Relaxed structures from a DFT study of these cases:
- an O vacancy with 2 N in place of 2 O beside it near the interface of amorphous HfO2 on amorphous InGa3Zn2O8
- an O vacancy near the interface of amorphous HfO2 on amorphous InGa3Zn2O8

They can include metastable forms and reference structures, such as a clean host or a free molecule. Learned potentials proposed many of the starting structures, and made any amorphous part.

A periodic cell (Ga30Hf40In10N2O157Zn20, charge -1, net moment 1 μB), relaxed in r2SCAN:
259
Lattice="11 0 0 0 11 0 0 0 25.96" pbc="T T T"
Ga 0.832 4.814 0.198
O 0.611 1.295 0.344
Ga 1.811 9.312 0.549
O 4.505 5.717 0.692
O 4.296 10.973 0.655
O 0.589 7.96 0.754
O 10.236 5.795 0.947
O 3.474 8.448 0.902
Zn 4.752 1.876 0.99
In 9.664 2.467 1.085
O 7.645 9.971 1.307
O 1.817 5.518 1.643
Zn 7.259 0.86 1.743
O 7.162 5.87 1.676
Zn 7.06 7.981 1.799
In 9.746 9.842 1.816
O 0.995 10.329 1.899
Ga 1.361 1.287 2.095
O 3.119 2.029 2.144
O 6.199 2.626 2.136
Zn 5.714 4.576 2.067
Ga 4.516 9.787 2.12
O 0.525 3.041 2.303
Ga 0.48 6.76 2.262
O 9.04 7.808 2.283
O 9.304 0.874 2.446
In 3.463 6.816 2.432
Ga 8.844 5.618 2.538
O 8.847 3.728 2.604
Zn 2.599 3.855 2.596
O 5.265 8.103 2.873
O 5.744 0.083 3.02
O 1.669 7.854 3.15
O 4.215 4.934 3.283
O 3.3 10.2 3.444
O 10.525 5.811 3.553
Zn 4.029 1.05 3.706
Zn 7.457 2.907 3.695
Ga 1.465 9.673 3.708
Ga 0.105 4.067 3.824
O 1.13 0.778 4.002
O 10.277 9.678 3.967
O 8.062 6.148 4.242
O 1.849 4.341 4.409
In 10.034 0.83 4.495
In 9.043 7.992 4.472
Ga 6.707 10.694 4.527
O 7.101 8.933 4.714
O 3.562 7 4.782
Ga 5.483 7.871 4.775
O 7.952 1.091 4.893
O 10.277 2.973 5.038
Ga 3.417 5.12 4.997
O 6.496 3.734 5.108
O 3.687 2.023 5.267
Ga 7.265 5.293 5.638
O 1.62 9.358 5.568
In 1.874 1.274 5.946
O 5.914 6.495 5.911
O 5.881 0.284 6.059
Ga 2.792 8.083 6.077
Zn 4.926 3.116 6.252
O 9.811 7.9 6.4
O 4.569 8.762 6.385
O 10.774 0.356 6.519
Ga 7.438 1.286 6.746
O 3.655 4.66 6.745
Zn 0.011 9.37 6.666
Ga 10.475 3.426 6.817
Ga 4.687 10.46 7.146
O 0.013 5.15 7.165
O 8.283 5.228 7.204
O 1.129 2.689 7.303
O 2.963 0.081 7.364
O 9.052 2.38 7.474
O 6.304 2.524 7.521
Ga 9.698 6.435 7.475
Zn 1.917 5.246 7.561
Zn 5.465 7.248 7.597
O 2.149 7.299 7.597
O 8.235 10.884 7.801
Ga 9.886 0.751 8.166
O 7.104 7.87 8.458
O 0.409 9.757 8.637
In 7.698 3.712 8.727
Ga 2.168 10.319 8.849
O 5.576 10.662 8.76
Ga 7.378 9.631 8.928
Zn 1.958 2.453 8.954
Zn 5.498 1.672 9.132
O 3.907 2.893 9.165
O 4.517 6.704 9.196
O 9.999 7.087 9.215
Ga 2.726 7.377 9.415
Ga 4.284 4.728 9.515
O 3.432 9.179 9.536
O 6.161 4.816 9.618
O 2.381 5.445 9.596
O 10.483 1.248 9.784
O 9.44 4.152 9.802
O 7.292 2.083 10.025
Ga 10.634 8.732 10.012
O 2.216 0.679 10.06
O 8.93 9.574 10.226
In 6.533 6.849 10.282
Ga 9.747 5.824 10.518
O 1.247 7.852 10.619
O 6.452 9.218 10.64
Ga 4.768 10.074 10.627
O 1.482 3.133 10.732
Zn 0.617 0.307 11.11
O 5.029 1 11.111
In 10.415 2.899 11.149
In 3.284 2.099 11.354
Ga 1.93 4.893 11.416
O 8.228 6.218 11.439
O 3.795 4.242 11.453
O 0.041 5.184 11.641
Ga 6.6 2.039 11.677
Ga 7.855 9.773 11.745
O 0.052 9.626 11.959
O 5.476 6.583 12.051
O 4.401 9.446 12.316
O 7.431 0.5 12.476
Ga 1.078 8.03 12.519
O 10.781 1.386 12.607
Zn 7.927 4.731 12.621
Ga 5.053 4.904 12.636
O 2.108 6.329 12.786
O 2.565 0.938 12.938
N 6.444 3.509 12.879
Zn 5.681 8.192 13.134
O 7.601 8.694 13.166
O 1.376 3.731 13.318
O 10.539 7.304 13.393
Zn 10.291 10.599 13.448
Zn 3.25 10.198 13.562
O 9.464 4.263 13.67
Hf 0.198 5.398 13.812
Hf 1.272 1.961 14.096
O 2.022 8.578 14.072
Zn 8.914 7.815 14.281
N 4.405 5.076 14.396
Hf 7.08 0.688 14.468
Hf 3.238 6.743 14.643
O 8.82 10.631 14.752
O 5.318 1.806 14.864
O 4.946 7.904 14.913
Hf 5.76 3.822 15.105
O 0.482 10.919 15.094
O 10.682 2.391 15.326
O 1.668 5.597 15.304
O 8.1 2.061 15.483
O 3.236 10.39 15.479
O 5.965 10.437 15.476
O 7.338 4.953 15.591
O 2.593 2.162 15.67
O 10.19 5.709 15.654
Hf 9.197 3.94 15.785
O 8.019 7.893 15.977
Hf 9.782 0.796 16.112
Hf 1.517 9.399 16.114
Hf 4.375 0.767 16.302
Hf 6.147 8.637 16.448
O 2.685 7.584 16.587
O 10.99 8.002 16.653
Hf 0.744 6.12 17.026
O 5.441 3.821 17.104
O 0.081 3.919 17.144
Hf 1.888 2.969 17.359
O 5.477 7.021 17.541
O 10.138 10.291 17.474
O 5.913 1.068 17.653
O 8.498 4.176 17.683
Hf 9.151 8.385 17.685
Hf 6.852 5.444 17.773
O 2.189 10.055 17.844
O 9.459 1.731 17.908
O 7.484 9.545 17.904
O 4.915 9.582 17.941
O 3.508 1.808 18.011
O 2.288 4.843 18.03
Hf 3.648 7.981 18.413
O 0.998 1.611 18.533
O 8.246 6.746 18.588
Hf 5.315 2.721 18.857
Hf 10.054 3.537 18.906
O 10.77 5.686 18.876
O 1.649 7.471 19.001
Hf 10.093 0.307 19.239
Hf 6.417 10.815 19.22
Hf 2.671 0.363 19.385
O 6.139 4.636 19.462
O 10.128 8.368 19.512
O 3.839 6.396 19.698
O 6.95 1.981 19.82
Hf 1.769 5.577 19.927
O 4.637 0.832 20.038
O 3.229 9.35 20.098
O 8.368 10.708 20.096
O 0.781 3.795 20.244
O 8.861 4.447 20.247
O 0.785 10.685 20.194
O 4.188 3.372 20.446
Hf 9.45 6.434 20.39
O 9.879 1.984 20.463
Hf 0.946 8.685 20.537
O 6.134 9.674 20.96
O 2.345 1.545 21.129
Hf 4.724 5.256 21.2
Hf 7.587 3.216 21.279
O 0.384 6.715 21.262
O 8.043 7.629 21.267
Hf 0.546 2.245 21.542
O 2.632 5.522 21.754
Hf 8.112 9.565 21.805
Hf 4.355 8.982 21.873
O 10.262 9.415 21.925
Hf 4.194 1.947 22.015
O 6.62 4.848 21.999
O 5.286 7.125 22.016
O 2.267 8.366 22.162
O 9.129 5.664 22.413
O 6.203 2.093 22.494
O 4.184 10.904 22.52
O 8.665 2.799 22.941
O 4.224 3.93 22.909
Hf 7.245 6.627 22.917
O 0.442 3.46 23.105
Hf 1.608 6.693 23.091
O 0.423 0.892 23.223
O 7.243 8.641 23.491
O 8.675 10.718 23.48
Hf 10.657 10.106 23.742
Hf 9.612 4.379 23.881
O 0.281 8.146 23.945
O 3.146 1.67 24.016
O 4.286 8.883 24.007
Hf 7.08 2.164 24.399
O 5.801 5.924 24.443
O 3.103 6.332 24.388
O 0.291 5.749 24.516
O 6.053 0.266 24.645
Hf 3.902 10.818 24.561
Hf 1.243 2.162 24.657
O 8.506 6.443 24.68
Hf 4.125 4.454 24.795
O 1.912 10.226 24.934
O 8.021 3.865 25.104
Hf 7.485 9.942 25.147
Hf 4.655 7.419 25.348
O 5.403 2.965 25.388
Hf 10.166 7.327 25.408
O 10.647 3.461 25.506
O 2.308 3.795 25.47
O 9.594 9.379 25.514
Zn 7.187 5.447 25.796
O 8.178 1.231 25.863
O 6.317 8.341 25.933

A periodic cell (Ga30Hf40In10N2O157Zn20, charge -2), relaxed in r2SCAN:
259
Lattice="11 0 0 0 11 0 0 0 25.96" pbc="T T T"
Ga 0.824 4.81 0.208
O 0.613 1.296 0.34
Ga 1.811 9.31 0.549
O 4.288 10.974 0.646
O 4.502 5.712 0.679
O 0.602 7.944 0.738
O 10.233 5.79 0.944
O 3.474 8.447 0.894
Zn 4.751 1.875 0.997
In 9.654 2.473 1.087
O 7.641 9.973 1.304
O 1.817 5.519 1.643
O 7.156 5.876 1.674
Zn 7.261 0.862 1.751
Zn 7.059 7.985 1.803
In 9.744 9.847 1.819
O 0.991 10.328 1.889
Ga 1.357 1.291 2.095
O 3.115 2.033 2.138
O 6.202 2.627 2.126
Zn 5.723 4.575 2.087
Ga 4.514 9.79 2.119
O 0.52 3.051 2.295
Ga 0.478 6.762 2.261
O 9.046 7.808 2.268
O 9.299 0.878 2.441
In 3.46 6.82 2.439
Ga 8.839 5.619 2.541
O 8.833 3.731 2.597
Zn 2.605 3.857 2.6
O 5.262 8.105 2.866
O 5.737 0.085 3.014
O 1.665 7.861 3.142
O 4.217 4.941 3.281
O 3.292 10.202 3.434
O 10.523 5.812 3.55
Zn 4.021 1.049 3.71
Zn 7.458 2.894 3.702
Ga 1.457 9.678 3.709
Ga 0.11 4.071 3.829
O 1.128 0.782 3.993
O 10.283 9.679 3.959
O 8.056 6.156 4.235
O 1.854 4.348 4.405
In 10.033 0.832 4.5
In 9.041 7.998 4.473
Ga 6.703 10.701 4.525
O 7.099 8.937 4.703
O 3.558 7.005 4.781
Ga 5.481 7.877 4.776
O 7.946 1.102 4.886
O 10.274 2.98 5.036
Ga 3.424 5.122 5.004
O 6.484 3.741 5.096
O 3.681 2.036 5.26
Ga 7.261 5.295 5.632
O 1.622 9.361 5.567
O 5.91 6.498 5.909
In 1.873 1.278 5.952
O 5.878 0.289 6.058
Ga 2.792 8.086 6.084
Zn 4.925 3.118 6.252
O 9.806 7.909 6.401
O 4.571 8.764 6.388
O 10.78 0.359 6.517
Ga 7.438 1.29 6.748
Zn 0.016 9.371 6.673
Ga 10.47 3.434 6.82
O 3.657 4.663 6.753
O 0.012 5.162 7.145
O 8.278 5.23 7.197
Ga 4.692 10.462 7.153
O 1.128 2.703 7.307
O 2.97 0.088 7.371
O 9.051 2.38 7.475
O 6.303 2.529 7.524
Ga 9.694 6.439 7.471
Zn 1.911 5.245 7.563
Zn 5.466 7.25 7.599
O 2.15 7.3 7.603
O 8.235 10.882 7.796
Ga 9.886 0.747 8.162
O 7.106 7.867 8.462
O 0.418 9.756 8.638
In 7.698 3.722 8.726
O 5.584 10.662 8.768
Ga 7.384 9.629 8.931
Ga 2.175 10.322 8.853
Zn 1.946 2.455 8.964
Zn 5.505 1.674 9.136
O 3.904 2.888 9.179
O 4.519 6.702 9.2
O 10.005 7.09 9.212
Ga 2.729 7.378 9.42
Ga 4.282 4.727 9.515
O 3.439 9.18 9.544
O 6.16 4.811 9.639
O 2.378 5.444 9.601
O 10.478 1.237 9.787
O 9.46 4.166 9.772
O 7.302 2.093 10.033
Ga 10.64 8.728 10.008
O 2.214 0.678 10.072
O 8.935 9.575 10.23
In 6.536 6.846 10.287
Ga 9.754 5.827 10.514
O 1.253 7.851 10.627
Ga 4.776 10.074 10.631
O 1.47 3.131 10.748
O 6.458 9.212 10.651
Zn 0.609 0.299 11.11
O 5.039 1.001 11.12
In 10.389 2.886 11.137
In 3.289 2.099 11.35
Ga 1.922 4.893 11.416
O 8.236 6.216 11.444
O 3.788 4.247 11.461
Ga 6.606 2.042 11.684
O 0.04 5.201 11.656
Ga 7.865 9.774 11.75
O 0.056 9.622 11.974
O 5.48 6.586 12.061
O 4.402 9.447 12.322
O 7.435 0.503 12.49
Ga 1.081 8.032 12.525
O 10.786 1.376 12.623
Zn 7.938 4.726 12.618
Ga 5.054 4.905 12.636
O 2.111 6.331 12.801
N 6.449 3.515 12.889
O 2.584 0.949 12.954
Zn 5.68 8.196 13.136
O 7.597 8.704 13.181
O 1.375 3.738 13.336
O 10.546 7.312 13.419
Zn 10.286 10.593 13.457
Zn 3.251 10.203 13.562
O 9.463 4.273 13.7
Hf 0.197 5.403 13.821
Hf 1.269 1.962 14.085
O 2.026 8.58 14.085
Zn 8.911 7.821 14.282
N 4.409 5.076 14.402
Hf 7.086 0.685 14.478
Hf 3.24 6.738 14.647
O 8.821 10.628 14.775
O 5.327 1.812 14.867
O 4.945 7.903 14.921
Hf 5.77 3.827 15.101
O 0.482 10.914 15.112
O 1.669 5.594 15.318
O 10.703 2.392 15.354
O 8.112 2.065 15.485
O 3.245 10.39 15.484
O 5.961 10.439 15.486
O 7.341 4.96 15.61
O 2.602 2.153 15.668
O 10.191 5.719 15.674
Hf 9.204 3.944 15.799
O 8.014 7.893 15.983
Hf 9.788 0.796 16.123
Hf 1.525 9.397 16.109
Hf 4.364 0.786 16.294
Hf 6.144 8.636 16.451
O 2.688 7.578 16.596
O 10.994 8.01 16.664
Hf 0.745 6.126 17.035
O 5.444 3.815 17.105
O 0.07 3.928 17.157
Hf 1.872 2.964 17.345
O 5.475 7.015 17.544
O 10.127 10.291 17.487
O 5.897 1.063 17.656
O 8.494 4.172 17.696
Hf 9.147 8.384 17.687
Hf 6.849 5.44 17.776
O 2.192 10.058 17.844
O 9.452 1.73 17.919
O 7.482 9.544 17.911
O 3.497 1.818 18.014
O 2.283 4.831 18.036
O 4.921 9.566 17.965
Hf 3.649 7.974 18.418
O 0.99 1.61 18.529
O 8.244 6.744 18.591
Hf 5.306 2.72 18.858
Hf 10.049 3.536 18.916
O 10.768 5.687 18.885
O 1.646 7.465 19.003
Hf 10.083 0.304 19.248
Hf 6.405 10.809 19.222
Hf 2.664 0.364 19.383
O 6.134 4.632 19.468
O 10.125 8.367 19.516
O 3.834 6.389 19.702
O 6.942 1.978 19.818
Hf 1.765 5.57 19.93
O 4.627 0.829 20.038
O 3.218 9.347 20.102
O 8.359 10.707 20.102
O 0.781 10.684 20.194
O 0.772 3.794 20.252
O 8.856 4.446 20.254
Hf 9.448 6.434 20.394
O 9.871 1.982 20.471
O 4.181 3.37 20.451
Hf 0.946 8.683 20.54
O 6.128 9.675 20.967
O 2.337 1.547 21.129
Hf 4.719 5.253 21.209
Hf 7.577 3.215 21.277
O 0.382 6.714 21.264
O 8.036 7.629 21.265
Hf 0.538 2.243 21.549
O 2.626 5.519 21.757
Hf 8.109 9.563 21.808
Hf 4.348 8.98 21.876
O 10.261 9.416 21.924
Hf 4.185 1.947 22.019
O 6.617 4.847 22.003
O 5.282 7.124 22.015
O 2.261 8.363 22.167
O 9.127 5.668 22.413
O 6.195 2.09 22.489
O 4.172 10.902 22.517
O 8.655 2.805 22.941
O 4.221 3.931 22.912
Hf 7.243 6.627 22.92
O 0.433 3.462 23.104
Hf 1.6 6.689 23.097
O 0.416 0.892 23.224
O 7.25 8.637 23.494
O 8.675 10.718 23.476
Hf 10.657 10.101 23.745
Hf 9.602 4.384 23.888
O 0.268 8.139 23.94
O 3.138 1.668 24.012
O 4.284 8.881 24.004
Hf 7.072 2.16 24.398
O 5.802 5.925 24.438
O 3.102 6.335 24.382
O 0.286 5.746 24.517
O 6.044 0.261 24.632
Hf 3.892 10.815 24.56
Hf 1.236 2.165 24.658
O 8.506 6.424 24.68
Hf 4.122 4.456 24.804
O 1.902 10.216 24.923
O 8.016 3.856 25.112
Hf 7.483 9.95 25.151
O 5.397 2.959 25.378
Hf 10.16 7.325 25.414
Hf 4.655 7.419 25.352
O 10.641 3.458 25.503
O 2.302 3.797 25.465
O 9.591 9.376 25.508
O 8.172 1.216 25.847
Zn 7.178 5.438 25.799
O 6.317 8.342 25.927

A periodic cell (Ga30Hf40In10N2O157Zn20, charge +4, net moment 2 μB), relaxed in HSE06:
259
Lattice="11 0 0 0 11 0 0 0 25.96" pbc="T T T"
Ga 0.9 4.875 0.179
O 0.652 1.409 0.452
Ga 1.868 9.336 0.532
O 4.47 10.937 0.639
O 4.582 5.718 0.731
O 0.635 7.999 0.762
Zn 4.885 1.852 0.943
O 10.321 5.829 0.948
O 3.511 8.445 0.875
In 9.683 2.406 1.004
O 7.75 9.916 1.331
O 1.902 5.572 1.627
O 7.282 5.822 1.733
Zn 7.195 7.924 1.747
Zn 7.33 0.788 1.792
In 9.826 9.807 1.855
O 1.048 10.344 1.89
Ga 1.47 1.315 2.146
O 3.262 1.96 2.095
Zn 5.775 4.564 2.058
Ga 4.62 9.764 2.082
O 6.272 2.609 2.16
Ga 0.546 6.793 2.25
Zn 2.772 3.849 2.307
O 9.152 7.771 2.35
In 3.515 6.812 2.397
O 9.391 0.855 2.459
O 0.916 3.143 2.546
O 8.99 3.656 2.522
Ga 9.003 5.529 2.544
O 5.366 8.082 2.758
O 5.869 0.031 3.09
O 1.746 7.85 3.175
O 4.195 4.819 3.312
O 3.398 10.152 3.404
O 10.692 5.778 3.547
Zn 4.133 1.008 3.649
Zn 7.608 2.901 3.619
Ga 1.548 9.676 3.645
O 1.21 0.731 4.008
Ga 0.41 4.145 4.001
O 10.35 9.631 4.027
O 8.324 5.976 4.342
In 10.13 0.823 4.468
In 9.148 7.897 4.492
Ga 5.611 7.825 4.584
Ga 6.821 10.642 4.599
O 3.744 7.008 4.687
O 7.205 8.865 4.731
O 8.097 0.98 4.994
O 10.415 2.984 5.036
O 1.869 4.783 5.081
Ga 3.72 5.136 5.094
O 6.741 3.559 5.161
O 3.751 1.868 5.274
O 1.741 9.437 5.53
O 6.011 6.38 5.638
Ga 7.391 5.167 5.668
Ga 2.976 8.181 5.88
In 1.983 1.032 5.955
Zn 5.152 2.828 6.131
O 6.015 0.252 6.153
O 4.731 8.78 6.284
O 9.915 7.742 6.441
O 10.794 0.294 6.497
Zn 0.053 9.304 6.526
Ga 7.578 1.235 6.815
Ga 10.59 3.279 6.825
O 4.161 4.47 6.772
Zn 1.444 5.614 6.759
O 1.214 2.502 7.238
Zn 6.022 7.444 7.2
Ga 4.825 10.396 7.2
O 2.304 7.233 7.331
O 10.782 5.013 7.394
O 3.083 10.909 7.421
O 8.052 5.297 7.462
O 6.419 2.428 7.628
O 9.139 2.392 7.598
Ga 9.555 6.417 7.658
O 8.312 10.885 7.947
Ga 9.993 0.704 8.15
O 7.348 7.993 8.414
O 4.887 6.585 8.52
O 0.5 9.616 8.491
Ga 4.364 4.604 8.661
Zn 2.128 2.319 8.842
In 7.71 3.581 8.898
Ga 2.225 10.155 8.884
O 5.612 10.505 8.908
Ga 3.217 7.199 8.965
Zn 5.524 1.546 9.2
O 4.009 2.801 9.161
Ga 7.452 9.691 9.156
O 10.241 7.011 9.339
O 2.817 5.516 9.599
O 3.416 8.916 9.592
O 10.573 1.181 9.769
O 5.982 4.611 9.78
Ga 10.528 8.802 9.818
O 2.307 0.563 10.003
In 6.449 6.817 9.972
O 7.238 1.916 10.188
O 8.899 9.454 10.357
O 1.6 3.107 10.543
O 8.984 4.237 10.477
Ga 4.801 9.885 10.743
Ga 9.814 6.039 10.887
O 6.459 8.976 10.852
In 10.587 2.924 10.986
Zn 0.718 0.228 11.166
O 8.113 6.7 11.22
O 0.637 9.25 11.245
O 4.923 0.781 11.272
Ga 2.148 4.891 11.251
In 3.211 1.994 11.379
O 0.237 4.97 11.417
Ga 5.268 4.626 11.648
O 5.172 6.43 11.589
Ga 6.458 1.814 11.818
O 3.616 3.942 11.944
Ga 8.133 8.479 11.982
Zn 8.011 4.256 12.277
O 10.578 1.381 12.438
O 4.163 9.188 12.372
Zn 9.101 0.263 12.642
O 10.293 6.945 12.617
N 6.313 3.493 12.728
O 2.097 6.213 12.738
O 2.161 0.823 12.777
Zn 5.505 7.882 12.791
O 7.242 0.574 12.949
Ga 0.01 8.612 12.865
O 9.398 9.455 13.01
Zn 3.13 10.299 13.402
O 1.097 3.518 13.496
O 9.412 4.274 13.494
O 7.231 7.961 13.527
Hf 0.215 5.29 13.579
Hf 0.931 1.713 14.177
O 1.278 8.566 14.197
Hf 2.619 7.12 14.435
N 4.695 5.519 14.473
O 4.749 6.762 14.55
Zn 8.231 6.817 14.705
Hf 6.655 0.635 14.854
O 4.934 1.809 14.961
Hf 5.907 3.66 15.022
O 10.142 2.182 15.148
O 1.568 5.7 15.187
O 2.845 10.408 15.233
O 0.219 10.9 15.181
O 7.512 2.45 15.303
O 7.313 5.118 15.339
O 10.047 5.776 15.383
O 5.392 10.21 15.532
Hf 9.105 3.911 15.613
O 8.107 10.581 15.624
O 2.229 2.02 15.772
Hf 9.64 0.588 16.257
Hf 1.269 9.537 16.293
Hf 3.918 0.656 16.413
O 7.871 7.637 16.428
O 2.652 7.869 16.466
O 10.88 7.943 16.723
Hf 6.318 8.924 16.8
O 10.961 3.899 16.919
O 5.498 3.95 16.948
Hf 0.521 6.027 16.937
Hf 1.791 3.016 17.439
O 5.392 7.182 17.356
O 8.459 4.278 17.513
O 5.74 1.019 17.557
O 10.428 10.258 17.61
Hf 6.872 5.652 17.678
O 2.477 10.497 17.669
O 9.334 1.68 17.925
O 2.124 4.975 17.898
Hf 9.206 8.356 17.883
O 3.45 2.005 18.075
O 7.646 9.688 18.107
O 5.072 9.531 18.298
Hf 3.649 8.014 18.38
O 0.845 1.756 18.609
Hf 5.337 2.847 18.73
Hf 9.972 3.569 18.828
O 10.682 5.735 18.786
O 8.195 6.785 18.785
O 1.645 7.625 18.995
O 6.05 4.818 19.284
Hf 10.087 0.391 19.356
Hf 6.409 10.962 19.38
Hf 2.695 0.466 19.505
O 3.812 6.436 19.594
O 10.123 8.38 19.648
O 6.933 2.085 19.736
Hf 1.745 5.696 19.871
O 4.643 0.896 20.075
O 3.171 9.449 20.096
O 0.731 3.911 20.163
O 8.808 4.454 20.154
O 0.824 10.737 20.175
O 8.38 10.852 20.257
O 4.31 3.408 20.409
O 9.865 2.094 20.489
Hf 9.443 6.417 20.463
Hf 0.977 8.749 20.621
Hf 4.759 5.31 21.113
O 6.183 9.767 21.058
O 2.354 1.707 21.154
O 0.423 6.73 21.249
Hf 7.639 3.215 21.306
O 8.108 7.655 21.351
Hf 0.558 2.412 21.558
O 2.668 5.556 21.664
O 6.648 4.872 21.907
Hf 4.378 9.028 21.881
Hf 8.162 9.593 21.879
Hf 4.246 2.024 22.019
O 5.316 7.16 21.989
O 10.341 9.498 21.959
O 2.329 8.361 22.164
O 9.128 5.596 22.392
O 6.259 2.117 22.482
O 4.154 10.956 22.512
O 4.262 3.979 22.867
Hf 7.261 6.627 22.924
O 8.706 2.828 22.976
O 0.521 3.547 23.148
Hf 1.673 6.683 23.078
O 0.45 0.984 23.246
O 7.319 8.633 23.543
O 8.737 10.737 23.533
Hf 10.732 10.164 23.775
Hf 9.645 4.414 23.941
O 0.371 8.186 23.946
O 4.337 8.916 24.001
O 3.223 1.74 24.059
Hf 7.147 2.151 24.4
O 3.174 6.324 24.372
O 0.353 5.786 24.512
O 5.86 5.914 24.463
O 6.122 0.275 24.602
Hf 3.98 10.862 24.55
Hf 1.313 2.19 24.693
O 8.597 6.389 24.669
Hf 4.194 4.455 24.759
O 1.961 10.336 24.968
O 8.104 3.823 25.178
Hf 7.547 9.945 25.173
Hf 4.706 7.438 25.337
O 5.482 2.982 25.37
Hf 10.238 7.361 25.387
O 10.726 3.497 25.537
O 2.385 3.826 25.53
O 9.662 9.389 25.527
Zn 7.267 5.436 25.821
O 8.2 1.194 25.899
O 6.371 8.331 25.94
